Relaxed structures: IrRhPt4Al8

In IrRhPt4Al8, every Rh atom was replaced by Ni or Ag. Each began in the structure of IrRhPt4Al8, and the atoms and the lattice relaxed within its symmetry.

IrRhPt4Al8 (P2/m), relaxed in rev-vdW-DF2 (VASP):
{"group": "P2/m", "cell": {"a": 7.305, "b": 4.237, "c": 7.334, "beta": 109.54}, "sites": [["Al", "2m", 0.1382, 0, 0.3799], ["Al", "2m", 0.3868, 0, 0.1298], ["Al", "2n", 0.1371, 0.5, 0.8784], ["Al", "2n", 0.3861, 0.5, 0.6281], ["Ir", "1a", 0, 0, 0], ["Pt", "2m", 0.248, 0, 0.7493], ["Pt", "2n", 0.2485, 0.5, 0.2497], ["Rh", "1f", 0, 0.5, 0.5]]}

IrRhPt4Al8 (P2/m), relaxed in optPBE-vdW (VASP):
{"group": "P2/m", "cell": {"a": 7.358, "b": 4.262, "c": 7.378, "beta": 109.5}, "sites": [["Al", "2m", 0.137, 0, 0.3795], ["Al", "2m", 0.3866, 0, 0.1297], ["Al", "2n", 0.1359, 0.5, 0.8781], ["Al", "2n", 0.386, 0.5, 0.6281], ["Ir", "1a", 0, 0, 0], ["Pt", "2m", 0.2496, 0, 0.7497], ["Pt", "2n", 0.2501, 0.5, 0.2504], ["Rh", "1f", 0, 0.5, 0.5]]}

IrRhPt4Al8 (P2/m), relaxed in HSE03 (our DFT code):
{"group": "P2/m", "cell": {"a": 7.267, "b": 4.219, "c": 7.304, "beta": 109.56}, "sites": [["Al", "2m", 0.1386, 0, 0.3799], ["Al", "2m", 0.3869, 0, 0.1299], ["Al", "2n", 0.1372, 0.5, 0.8786], ["Al", "2n", 0.3864, 0.5, 0.6281], ["Ir", "1a", 0, 0, 0], ["Pt", "2m", 0.2459, 0, 0.7488], ["Pt", "2n", 0.2462, 0.5, 0.2488], ["Rh", "1f", 0, 0.5, 0.5]]}

NiIrPt4Al8 (P2/m), relaxed in PBEsol (our DFT code):
{"group": "P2/m", "cell": {"a": 7.217, "b": 4.21, "c": 7.276, "beta": 109.41}, "sites": [["Al", "2m", 0.137, 0, 0.3828], ["Al", "2m", 0.3866, 0, 0.1314], ["Al", "2n", 0.1367, 0.5, 0.8755], ["Al", "2n", 0.383, 0.5, 0.6256], ["Ir", "1a", 0, 0, 0], ["Ni", "1f", 0, 0.5, 0.5], ["Pt", "2m", 0.2459, 0, 0.7489], ["Pt", "2n", 0.2453, 0.5, 0.2492]]}

NiIrPt4Al8 (P2/m), relaxed in rev-vdW-DF2 (VASP):
{"group": "P2/m", "cell": {"a": 7.263, "b": 4.229, "c": 7.31, "beta": 109.35}, "sites": [["Al", "2m", 0.1362, 0, 0.3827], ["Al", "2m", 0.3864, 0, 0.1312], ["Al", "2n", 0.136, 0.5, 0.8753], ["Al", "2n", 0.3831, 0.5, 0.6257], ["Ir", "1a", 0, 0, 0], ["Ni", "1f", 0, 0.5, 0.5], ["Pt", "2m", 0.2475, 0, 0.7493], ["Pt", "2n", 0.2468, 0.5, 0.25]]}

NiIrPt4Al8 (P2/m), relaxed in optPBE-vdW (VASP):
{"group": "P2/m", "cell": {"a": 7.316, "b": 4.255, "c": 7.354, "beta": 109.3}, "sites": [["Al", "2m", 0.1351, 0, 0.3824], ["Al", "2m", 0.386, 0, 0.131], ["Al", "2n", 0.1348, 0.5, 0.875], ["Al", "2n", 0.3831, 0.5, 0.6258], ["Ir", "1a", 0, 0, 0], ["Ni", "1f", 0, 0.5, 0.5], ["Pt", "2m", 0.2491, 0, 0.7496], ["Pt", "2n", 0.2483, 0.5, 0.2509]]}

NiIrPt4Al8 (P2/m), relaxed in HSE06 (our DFT code):
{"group": "P2/m", "cell": {"a": 7.219, "b": 4.213, "c": 7.276, "beta": 109.41}, "sites": [["Al", "2m", 0.1378, 0, 0.3827], ["Al", "2m", 0.3868, 0, 0.132], ["Al", "2n", 0.1366, 0.5, 0.8758], ["Al", "2n", 0.3835, 0.5, 0.6255], ["Ir", "1a", 0, 0, 0], ["Ni", "1f", 0, 0.5, 0.5], ["Pt", "2m", 0.2451, 0, 0.749], ["Pt", "2n", 0.2444, 0.5, 0.2484]]}

AgIrPt4Al8 (P2/m), relaxed in PBEsol (our DFT code):
{"group": "P2/m", "cell": {"a": 7.295, "b": 4.256, "c": 7.382, "beta": 109.66}, "sites": [["Ag", "1f", 0, 0.5, 0.5], ["Al", "2m", 0.1516, 0, 0.3795], ["Al", "2m", 0.3869, 0, 0.127], ["Al", "2n", 0.1431, 0.5, 0.8858], ["Al", "2n", 0.3911, 0.5, 0.6319], ["Ir", "1a", 0, 0, 0], ["Pt", "2m", 0.2476, 0, 0.751], ["Pt", "2n", 0.2466, 0.5, 0.2476]]}

AgIrPt4Al8 (P2/m), relaxed in rev-vdW-DF2 (VASP):
{"group": "P2/m", "cell": {"a": 7.35, "b": 4.273, "c": 7.419, "beta": 109.64}, "sites": [["Ag", "1f", 0, 0.5, 0.5], ["Al", "2m", 0.1515, 0, 0.3791], ["Al", "2m", 0.3867, 0, 0.1265], ["Al", "2n", 0.1426, 0.5, 0.8859], ["Al", "2n", 0.3911, 0.5, 0.6319], ["Ir", "1a", 0, 0, 0], ["Pt", "2m", 0.2494, 0, 0.7509], ["Pt", "2n", 0.2484, 0.5, 0.2484]]}

AgIrPt4Al8 (P2/m), relaxed in optPBE-vdW (VASP):
{"group": "P2/m", "cell": {"a": 7.417, "b": 4.295, "c": 7.468, "beta": 109.65}, "sites": [["Ag", "1f", 0, 0.5, 0.5], ["Al", "2m", 0.1514, 0, 0.3783], ["Al", "2m", 0.3863, 0, 0.1258], ["Al", "2n", 0.1416, 0.5, 0.8861], ["Al", "2n", 0.3912, 0.5, 0.6321], ["Ir", "1a", 0, 0, 0], ["Pt", "2m", 0.2517, 0, 0.751], ["Pt", "2n", 0.2504, 0.5, 0.2493]]}

AgIrPt4Al8 (P2/m), relaxed in HSE06 (our DFT code):
{"group": "P2/m", "cell": {"a": 7.299, "b": 4.259, "c": 7.395, "beta": 109.65}, "sites": [["Ag", "1f", 0, 0.5, 0.5], ["Al", "2m", 0.1533, 0, 0.3796], ["Al", "2m", 0.3871, 0, 0.1268], ["Al", "2n", 0.1434, 0.5, 0.8865], ["Al", "2n", 0.3921, 0.5, 0.6323], ["Ir", "1a", 0, 0, 0], ["Pt", "2m", 0.2479, 0, 0.752], ["Pt", "2n", 0.2455, 0.5, 0.2466]]}

AgIrPt4Al8 (P2/m), relaxed in HSE03 (our DFT code):
{"group": "P2/m", "cell": {"a": 7.307, "b": 4.261, "c": 7.4, "beta": 109.66}, "sites": [["Ag", "1f", 0, 0.5, 0.5], ["Al", "2m", 0.1531, 0, 0.3794], ["Al", "2m", 0.387, 0, 0.1266], ["Al", "2n", 0.1431, 0.5, 0.8865], ["Al", "2n", 0.3919, 0.5, 0.6323], ["Ir", "1a", 0, 0, 0], ["Pt", "2m", 0.2482, 0, 0.7519], ["Pt", "2n", 0.246, 0.5, 0.2468]]}
